Relaxed structures: PtTeS on Mo0.25W0.75S2

In the stack, the two sheets are strained by up to about 3% to share a cell.

The stack (Mo7Pt19S75Te19W21), relaxed in r2SCAN+rVV10:
141
Lattice="16.5857 0 0 8.2929 14.3636 0 0 0 23.0757" pbc="T T F"
S 3.56 0.69 6.986
S 11.84 0.683 6.979
S 8.878 1.709 7
S 17.179 1.721 6.969
S 5.924 2.738 7.001
S 14.211 2.742 6.98
S 2.963 3.767 6.992
S 11.251 3.762 6.995
S 8.293 4.786 7.001
S 16.585 4.795 6.988
S 5.333 5.815 7
S 13.622 5.818 6.997
S 10.668 6.834 6.997
S 18.956 6.84 7
S 7.704 7.859 6.987
S 15.995 7.868 7
S 13.034 8.889 6.999
S 21.323 8.884 6.984
S 10.077 9.914 6.977
S 18.356 9.915 6.992
S 7.111 10.937 6.964
S 15.401 10.94 6.998
S 12.446 11.97 6.984
S 20.725 11.965 6.97
S 9.485 12.996 6.96
S 17.764 12.996 6.994
S 14.811 14.023 6.999
S 23.096 14.023 6.955
Mo 16.583 0 8.526
W 13.622 1.016 8.541
W 6.517 9.231 8.55
W 8.892 11.291 8.536
W 22.508 12.314 8.53
W 11.251 13.336 8.548
W 8.289 0.002 8.577
W 5.334 1.027 8.571
Mo 10.662 2.047 8.567
W 2.361 2.057 8.555
W 7.698 3.072 8.58
W 15.994 3.078 8.552
Mo 4.737 4.105 8.575
W 13.028 4.105 8.566
W 10.077 5.13 8.576
W 18.358 5.124 8.569
W 7.107 6.162 8.573
Mo 15.4 6.156 8.573
W 4.154 7.185 8.573
W 12.438 7.177 8.577
Mo 9.481 8.211 8.561
W 17.768 8.212 8.575
W 14.814 9.235 8.576
W 11.843 10.268 8.56
Mo 20.143 10.259 8.555
W 17.177 11.279 8.571
Mo 14.215 12.312 8.571
W 19.556 13.335 8.553
S 3.539 0.683 10.131
S 11.861 0.672 10.127
S 17.165 1.698 10.115
S 14.215 2.718 10.124
S 2.951 3.754 10.143
S 11.26 3.754 10.146
S 16.581 4.775 10.141
S 13.621 5.807 10.15
S 10.661 6.845 10.149
S 18.957 6.838 10.148
S 7.703 7.881 10.136
S 13.025 8.9 10.146
S 21.336 8.902 10.134
S 10.063 9.935 10.125
S 18.373 9.92 10.144
S 7.113 10.954 10.107
S 12.427 11.978 10.135
S 20.748 11.97 10.12
S 9.466 13.003 10.106
S 17.783 12.993 10.14
S 23.107 14.012 10.1
S 8.889 1.705 10.153
S 5.918 2.733 10.154
S 8.294 4.79 10.152
S 5.333 5.82 10.152
S 15.994 7.866 10.153
S 15.403 10.946 10.151
S 14.804 14.022 10.151
S 4.69 0.675 13.445
S 11.213 1.442 13.449
S 7.73 2.944 13.439
S 4.243 4.45 13.441
S 10.779 5.212 13.441
S 17.333 5.971 13.439
S 7.288 6.711 13.445
S 13.841 7.479 13.439
S 20.379 8.224 13.444
S 10.353 8.979 13.449
S 16.893 9.743 13.438
S 13.414 11.253 13.444
S 16.457 13.528 13.442
S 17.78 2.194 13.454
S 14.275 3.711 13.45
S 6.851 10.488 13.461
S 19.938 12.015 13.453
S 9.924 12.766 13.461
S 23.003 14.291 13.467
Pt 0.315 0.174 14.64
Pt 6.86 0.926 14.632
Pt 13.4 1.69 14.638
Pt 3.371 2.44 14.632
Pt 9.908 3.197 14.633
Pt 16.46 3.955 14.633
Pt 6.42 4.704 14.631
Pt 12.966 5.466 14.631
Pt 19.513 6.218 14.63
Pt 9.475 6.97 14.632
Pt 16.023 7.731 14.628
Pt 5.98 8.479 14.636
Pt 12.534 9.239 14.634
Pt 19.073 9.995 14.631
Pt 9.042 10.748 14.637
Pt 15.588 11.507 14.63
Pt 22.13 12.265 14.638
Pt 12.103 13.02 14.635
Pt 18.637 13.781 14.633
Te 2.502 0.423 16.046
Te 9.039 1.183 16.05
Te 15.586 1.94 16.046
Te 5.553 2.689 16.049
Te 12.088 3.455 16.048
Te 18.644 4.201 16.045
Te 8.598 4.958 16.049
Te 15.148 5.718 16.043
Te 5.107 6.462 16.049
Te 11.655 7.226 16.046
Te 18.203 7.978 16.044
Te 8.164 8.732 16.046
Te 14.718 9.493 16.045
Te 21.255 10.245 16.045
Te 11.226 11.005 16.046
Te 17.769 11.762 16.044
Te 7.731 12.516 16.044
Te 14.285 13.274 16.047
Te 20.82 14.034 16.046
